Relaxed structures: amorphous SiO2/HfO2 with an oxide layer of 50% Dy and 50% Te

Each slab has the added oxide between SiO2 below and HfO2 above. Learned potentials melted, quenched and relaxed it. DFT then relaxed only its middle, for up to 12 steps.

A slab (Dy4Hf24O110Si24Te4), relaxed in r2SCAN:
166
Lattice="10.5 0 0 0 10.5 0 0 0 30" pbc="T T F"
O 8.124 0.929 5.406
O 7.974 6.078 5.55
O 9.106 3.44 5.606
O 7.489 8.835 5.623
O 5.513 0.102 5.719
O 0.269 1.223 5.678
Si 9.298 1.867 6.044
Si 7.098 10.354 6.068
O 2.879 0.58 6.218
O 4.642 2.486 6.311
Si 8.251 4.642 6.328
O 5.643 7.14 6.343
Si 7.268 7.373 6.303
O 6.774 4.021 6.528
O 1.047 9.253 6.483
Si 1.318 0.357 6.598
Si 4.408 0.924 6.602
O 4.247 4.987 6.565
O 2.831 7.26 6.662
Si 5.257 3.793 6.997
Si 4.265 6.544 6.985
Si 1.547 7.996 7.389
O 7.22 0.104 7.679
O 9.171 1.807 7.664
O 9.016 5.047 7.718
O 0.276 7.023 7.671
O 8.074 7.434 7.737
O 1.049 0.831 8.135
O 4.71 0.629 8.192
Si 9.333 6.546 8.291
O 5.75 8.758 8.496
O 5.366 3.629 8.61
O 4.401 6.579 8.607
Si 6.03 10.327 8.733
Si 10.263 1.562 8.816
O 2.059 8.61 8.796
O 2.837 3.448 9.169
O 0.252 2.962 9.475
Si 5.172 7.642 9.541
O 1.189 5.425 9.72
Si 4.343 3.502 9.821
O 9.477 6.69 9.928
O 9.681 0.633 10.019
Si 1.488 3.853 9.97
O 6.399 0.061 10.287
O 6.403 7.027 10.302
Si 2.472 8.689 10.33
O 4.026 8.28 10.547
O 4.526 2.133 10.672
Si 0.436 6.469 10.699
O 4.651 4.717 10.843
O 2.252 10.198 10.849
O 1.431 7.666 11.068
O 9.297 8.877 11.546
Si 9.52 10.453 11.505
O 1.64 3.769 11.605
Dy 7.787 7.206 11.774
Si 6.644 10.374 11.892
O 10.497 5.75 12.106
O 8.109 0.575 12.172
Si 4.439 1.944 12.273
Si 5.435 4.791 12.283
Si 1.957 0.203 12.374
O 0.328 0.493 12.413
O 6.979 5.175 12.358
O 6.457 8.891 12.495
O 5.403 0.664 12.693
O 2.92 1.515 12.684
Si 0.997 4.64 12.825
O 5.058 3.293 12.937
O 4.62 5.981 13.089
O 2.459 9.541 13.357
O 2.097 5.41 13.704
O 0.129 3.695 13.813
Te 8.873 2.951 14.1
Dy 4.415 9.146 14.135
Si 3.578 5.762 14.313
O 8.283 4.369 15.116
O 3.566 7.175 15.148
O 4.074 4.531 15.202
Te 0.267 9.187 15.164
O 6.445 9.073 15.4
O 9.436 1.873 15.472
O 1.414 0.039 15.784
O 4.11 10.235 16.011
O 6.031 1.871 16.166
Te 6.329 7.299 16.229
O 0.897 7.779 16.18
O 9.397 9.795 16.275
O 8.102 6.972 16.619
Hf 5.007 3.499 16.659
O 3.187 2.352 16.812
Hf 5.967 0.033 16.874
Te 1.784 3.686 17.073
Hf 8.326 4.922 17.101
O 6.241 5.013 17.209
Dy 2.535 6.986 17.304
Hf 2.588 0.369 17.397
Hf 9.512 1.013 17.381
O 10.317 5.246 17.365
O 0.838 2.043 17.599
O 3.382 4.842 17.727
O 5.766 8.296 17.741
O 8.36 2.926 17.814
O 7.74 0.044 18.006
O 2.867 8.925 18.131
O 0.654 10.346 18.428
O 4.901 0.166 18.618
O 5.006 3.026 18.659
O 1.346 4.004 18.945
O 8.413 5.203 19.129
O 1.014 7.066 19.133
Hf 10.414 5.386 19.336
O 4.192 6.754 19.341
O 2.809 1.152 19.438
Hf 4.609 8.674 19.501
O 9.329 1.389 19.619
Hf 4.548 4.824 19.714
Hf 1.113 8.938 19.723
Hf 8.023 3.152 19.8
Dy 0.944 2.048 20.038
Hf 7.976 10.341 20.019
Hf 4.632 1.73 20.104
O 6.729 1.498 20.233
O 3.265 3.574 20.544
O 9.893 3.735 20.54
O 6.289 4.099 20.508
O 6.37 9.131 20.455
O 9.737 9.207 20.467
O 2.93 9.094 20.579
O 1.128 0.071 22.136
O 4.628 0.078 22.132
O 8.128 0.078 22.134
O 1.132 5.321 22.139
O 4.629 5.329 22.137
O 8.128 5.33 22.14
O 1.13 2.795 22.33
O 4.629 2.803 22.333
O 8.132 2.804 22.327
O 1.129 8.045 22.321
O 4.63 8.052 22.334
O 8.128 8.052 22.333
Hf 2.879 3.917 22.622
Hf 6.38 3.921 22.618
Hf 9.883 3.919 22.621
Hf 2.878 9.165 22.614
Hf 6.378 9.169 22.62
Hf 9.88 9.167 22.615
Hf 1.128 1.327 23.721
Hf 4.628 1.33 23.718
Hf 8.129 1.334 23.717
Hf 1.129 6.582 23.719
Hf 4.628 6.58 23.723
Hf 8.128 6.584 23.724
O 2.877 0.035 24.086
O 6.376 0.04 24.089
O 9.878 0.037 24.087
O 6.381 2.481 24.142
O 9.879 2.48 24.147
O 2.881 5.288 24.093
O 6.377 5.29 24.092
O 9.879 5.29 24.092
O 2.874 7.73 24.145
O 9.883 7.732 24.143
O 2.877 2.477 24.15
O 6.379 7.732 24.151

A slab (Dy4Hf24O110Si24Te4), relaxed in r2SCAN:
166
Lattice="10.5 0 0 0 10.5 0 0 0 30" pbc="T T F"
O 4.651 5.591 5.442
O 7.371 4.934 5.471
O 1.428 1.684 5.718
O 9.384 2.866 5.712
O 2.756 3.813 5.679
O 6.246 7.569 5.657
O 9.777 0.232 5.982
Si 6.162 5.963 5.96
O 4.251 1.66 6.144
Si 10.389 1.69 6.286
O 6.855 2.518 6.322
Si 8.045 3.649 6.299
Si 3.29 5.213 6.261
O 2.093 6.323 6.273
O 6.211 10.37 6.283
Si 2.782 2.344 6.367
O 8.3 8.687 6.431
O 0.492 8.458 6.62
Si 6.706 8.83 6.603
Si 5.757 1.38 6.758
Si 9.676 9.382 6.866
Si 1.117 7.121 7.312
O 6.214 5.723 7.565
O 8.59 4.231 7.739
O 3.717 4.89 7.791
O 10.267 6.33 7.798
O 10.495 1.789 7.918
O 2.528 2.356 7.985
O 6.161 8.542 8.1
O 5.701 1.542 8.37
O 9.468 9.701 8.437
O 0.676 4.146 8.602
Si 9.78 4.975 8.564
Si 5.046 5.304 8.597
O 2.06 7.514 8.583
Si 1.121 2.605 8.759
O 5.222 3.93 9.465
O 5.258 6.583 9.617
Si 6.259 7.929 9.571
Si 5.965 2.499 9.676
O 7.512 2.909 9.956
O 7.857 8.047 9.956
Si 9.144 9.151 9.951
O 9.217 5.048 10.057
Si 1.581 7.871 10.113
O 1.123 2.102 10.265
O 0.051 8.325 10.288
O 5.422 8.942 10.518
O 2.671 8.958 10.65
Si 8.093 4.145 10.873
O 1.699 6.489 11
O 8.878 10.329 10.98
O 5.513 1.727 11.056
O 7.071 5.266 11.417
Si 4.089 8.867 11.415
Si 1.573 2.399 11.792
O 3.115 1.97 11.903
O 1.554 4.018 12.036
O 8.804 3.526 12.191
Te 2.776 5.507 12.198
Si 4.512 1.314 12.262
O 4.136 7.617 12.424
O 4.37 10.177 12.402
Dy 9.044 1.242 12.643
O 0.645 1.562 12.779
Dy 8.193 5.721 13.163
O 1.921 5.987 13.744
O 4.95 1.786 13.755
O 9.286 7.46 13.991
O 8.729 10.07 14.021
O 6.479 6.694 14.211
Dy 5.149 8.486 14.2
O 2.958 8.527 14.694
O 9.163 2.392 14.845
O 7.231 4.385 14.764
Si 8.838 8.772 14.909
O 9.665 4.982 15.199
Dy 0.525 6.706 15.181
Si 4.456 1.354 15.271
Si 6.278 5.61 15.402
O 4.767 10.282 15.442
Te 0.915 2.088 15.515
Si 8.625 3.768 15.473
O 2.913 1.57 15.578
O 4.708 5.336 15.57
O 7.472 8.678 15.825
O 10.081 8.577 16.047
O 0.433 0.444 16.149
O 5.439 2.103 16.354
Te 3.182 8.908 16.485
O 4.803 7.831 16.622
O 2.191 7.134 16.71
O 6.921 6.072 16.835
O 8.051 3.446 16.975
Te 7.073 1.33 17.067
O 0.454 3.05 17.099
Hf 3.69 5.767 17.231
O 3.324 3.812 17.27
Hf 6.857 8.121 17.701
Hf 10.298 9.664 17.776
O 6.192 10.253 17.89
O 9.009 0.577 18.236
O 9.251 5.432 18.459
O 8.739 8.405 18.509
O 1.579 10.174 18.454
O 5.205 4.94 18.613
O 1.843 5.2 18.596
Hf 7.367 4.467 18.679
O 6.772 2.154 18.776
Hf 0.204 3.95 18.834
Hf 3.531 3.476 19.135
O 3.607 7.016 19.097
O 7.178 6.655 19.23
O 4.001 1.559 19.348
O 5.625 8.464 19.498
O 0.456 7.773 19.61
O 1.66 2.703 19.651
O 9.052 3.112 19.651
Hf 5.353 10.476 19.795
Hf 9.202 6.828 19.887
Hf 2.014 0.714 20.027
Hf 8.752 1.215 20.11
Hf 5.327 6.431 20.11
Hf 1.918 6.509 20.096
O 0.017 0.24 20.536
O 7.17 0.033 20.616
O 6.93 4.801 20.63
O 3.6 5.01 20.648
O 0.169 5.315 20.582
O 3.536 10 20.651
O 1.851 1.099 22.236
O 5.345 1.097 22.23
O 8.854 1.1 22.228
O 1.851 6.347 22.232
O 5.348 6.348 22.232
O 8.852 6.351 22.23
O 1.849 3.825 22.426
O 5.346 3.827 22.421
O 8.848 3.829 22.423
O 1.851 9.074 22.424
O 5.347 9.076 22.428
O 8.851 9.08 22.424
Hf 0.098 4.945 22.716
Hf 3.597 4.946 22.717
Hf 7.098 4.945 22.715
Hf 0.102 10.196 22.717
Hf 3.598 10.195 22.721
Hf 7.099 10.194 22.715
Hf 1.848 2.361 23.818
Hf 5.347 2.36 23.811
Hf 8.848 2.359 23.811
Hf 1.849 7.61 23.815
Hf 5.348 7.609 23.816
Hf 8.85 7.612 23.812
O 0.099 1.071 24.187
O 3.6 1.072 24.19
O 7.1 1.07 24.181
O 0.096 3.512 24.241
O 3.598 3.513 24.243
O 7.096 3.51 24.237
O 0.099 6.322 24.184
O 3.598 6.32 24.188
O 7.1 6.321 24.184
O 0.099 8.763 24.242
O 3.597 8.762 24.248
O 7.099 8.761 24.241

A slab (Dy4Hf24O110Si24Te4), relaxed in r2SCAN:
166
Lattice="10.5 0 0 0 10.5 0 0 0 30" pbc="T T F"
O 0.847 8.879 5.278
O 0.932 1.259 5.494
O 0.265 6.257 5.605
O 2.784 7.264 5.62
Si 1.23 7.497 6.048
Si 0.783 10.255 6.129
O 1.045 3.868 6.199
O 5.348 8.243 6.23
O 8.918 4.305 6.267
O 4.71 5.647 6.358
Si 10.377 4.962 6.512
Si 4.135 7.156 6.477
Si 1.398 2.364 6.622
O 9.794 10.191 6.725
O 8.168 1.87 6.848
O 2.973 2.084 6.924
O 4.761 0.127 7.014
O 6.418 3.913 7.045
O 2.071 10.156 7.147
Si 7.937 3.423 7.222
O 7.31 9.97 7.23
Si 5.804 9.42 7.298
Si 8.584 0.428 7.472
Si 3.33 0.616 7.554
Si 5.347 4.935 7.673
O 1.03 7.616 7.678
O 0.608 2.029 8.004
O 3.703 7.353 8.036
O 10.328 5.417 8.074
O 4.253 4.157 8.583
O 5.888 6.121 8.696
O 8.192 3.64 8.795
Si 0.256 6.779 8.842
O 5.713 8.797 8.802
O 9.165 0.664 8.994
Si 4.938 7.411 9.092
O 3.46 0.611 9.161
Si 10.473 1.519 9.397
O 9.555 7.665 9.548
O 1.281 6.395 10.048
Si 3.98 3.666 10.09
O 1.055 0.661 10.213
O 2.61 2.807 10.218
Si 8.66 3.542 10.332
Si 2.592 1.168 10.381
O 10.058 2.744 10.356
O 5.194 2.686 10.494
O 4.656 7.346 10.68
O 8.873 4.971 11.02
O 3.884 4.889 11.112
Si 9.449 8.258 11.076
O 6.407 0.47 11.301
O 7.619 2.804 11.301
O 8.677 9.642 11.282
Si 6.211 2.088 11.574
Si 1.257 6.839 11.622
O 3.209 0.7 11.745
O 0.468 8.274 11.655
Si 4.137 6.304 11.838
O 8.61 7.234 12.07
Si 7.501 10.191 12.246
O 2.696 6.896 12.278
Si 9.237 5.723 12.399
O 0.352 5.794 12.482
O 5.729 2.086 13.114
O 5.09 6.121 13.111
O 6.628 9.175 13.129
Dy 4.523 0.054 13.254
O 8.194 0.782 13.291
Te 2.12 2.457 13.493
O 8.53 5.39 13.777
O 3.456 3.703 13.91
Dy 6.867 7.078 13.98
O 3.874 8.64 14.11
O 2.842 1.043 14.4
O 0.88 3.099 14.781
Te 7.344 1.483 14.867
O 8.768 2.731 15.115
Hf 4.508 4.786 15.215
O 6.423 5.342 15.376
O 5.116 0.119 15.582
O 8.075 0.047 15.839
O 8.344 7.384 15.803
Si 10.294 2.562 15.877
O 2.993 5.879 15.892
Te 4.163 9.027 15.892
O 5.848 8.075 15.968
Dy 8.497 5.237 16.057
O 0.023 1.123 16.438
O 10.118 3.877 16.828
Hf 7.614 8.927 16.781
O 4.714 3.827 16.863
O 0.941 7.115 17.041
Si 2.168 6.111 17.251
O 8.983 8.873 18.34
O 1.429 5.118 18.365
O 3.394 6.324 18.39
O 6.56 9.494 18.429
O 9.023 5.682 18.521
Dy 10.479 0.524 18.551
O 6.396 1.982 18.571
O 1.185 2.334 18.642
O 9.05 2.276 18.713
O 1.05 9.128 18.692
O 3.879 1.984 18.775
Hf 5.189 3.582 18.772
O 6.022 5.582 18.789
Hf 10.461 7.471 18.822
O 3.853 9.327 18.758
Hf 10.381 3.814 18.95
Te 5.14 7.326 18.965
Hf 5.145 0.397 19.147
Hf 7.766 2.088 20.187
Hf 2.448 2.167 20.195
Hf 2.483 5.545 20.228
Hf 7.757 5.594 20.173
Hf 2.417 9.237 20.177
Hf 7.866 9.213 20.18
O 6.689 3.824 20.304
O 1.389 7.262 20.284
O 6.657 7.477 20.285
O 1.412 0.454 20.389
O 3.927 4.015 20.427
O 9.143 0.306 20.534
O 6.595 0.35 20.576
O 1.309 3.945 20.58
O 9.162 4.01 20.643
O 4.038 7.249 20.582
O 9.174 7.444 20.587
O 3.903 0.392 20.742
O 2.805 2.158 22.294
O 8.052 2.156 22.291
O 2.8 5.649 22.297
O 8.049 5.649 22.298
O 2.803 9.148 22.298
O 8.051 9.146 22.296
O 0.077 2.152 22.491
O 5.329 2.151 22.486
O 5.326 5.65 22.494
O 0.075 5.651 22.5
O 0.077 9.149 22.494
O 5.327 9.15 22.491
Hf 4.215 0.401 22.78
Hf 9.465 0.401 22.778
Hf 4.212 3.9 22.779
Hf 9.462 3.9 22.784
Hf 4.212 7.398 22.781
Hf 9.462 7.4 22.787
Hf 1.55 2.151 23.878
Hf 6.799 2.151 23.875
Hf 1.548 5.649 23.883
Hf 6.797 5.649 23.881
Hf 1.548 9.149 23.882
Hf 6.797 9.149 23.879
O 8.091 0.403 24.245
O 0.402 0.401 24.305
O 2.843 0.403 24.25
O 5.652 0.402 24.304
O 0.4 3.899 24.31
O 2.84 3.9 24.253
O 5.65 3.899 24.304
O 8.091 3.899 24.255
O 0.399 7.402 24.314
O 2.84 7.399 24.252
O 5.649 7.401 24.307
O 8.089 7.4 24.257
